Relaxed structures from a DFT study of a free-standing 0.63 nm thick (100) film of Mo (Im-3m); 4 atomic layers, with 10.1 F atoms/nm² adsorbed in an ordered layer on the top face

They can include metastable forms, forms that only their symmetry keeps from distorting, and reference structures, such as a clean host or a free molecule. Many lattices were held, and may come from another functional.

A film (1 F and 4 Mo atoms), relaxed in PBEsol:
5
Lattice="3.1541 0 0 0 3.1541 0 0 0 19.7" pbc="T T F"
Mo 1.591 1.897 7.473
Mo 0.023 0.321 8.801
Mo 1.605 1.899 10.431
Mo 0.007 0.322 11.897
F 1.591 0.321 13.31

A film (1 F and 4 Mo atoms), relaxed in r2SCAN:
5
Lattice="3.1541 0 0 0 3.1541 0 0 0 19.7" pbc="T T F"
Mo 1.595 1.481 7.633
Mo 0.018 3.058 8.984
Mo 1.595 1.481 10.647
Mo 0.018 3.058 12.124
F 0.018 1.481 13.551

A film (1 F and 4 Mo atoms), relaxed in PBEsol:
5
Lattice="3.1541 0 0 0 3.1541 0 0 0 19.7" pbc="T T F"
Mo 1.607 1.58 7.648
Mo 0.03 0.003 8.955
Mo 1.607 1.58 10.646
Mo 0.03 0.003 12.075
F 0.03 0.003 13.92

A film (1 F and 4 Mo atoms, net moment 0.2 μB), relaxed in r2SCAN:
5
Lattice="3.1541 0 0 0 3.1541 0 0 0 19.7" pbc="T T F"
Mo 1.607 1.58 7.608
Mo 0.03 0.003 8.932
Mo 1.607 1.58 10.661
Mo 0.03 0.003 12.094
F 0.03 0.003 13.948
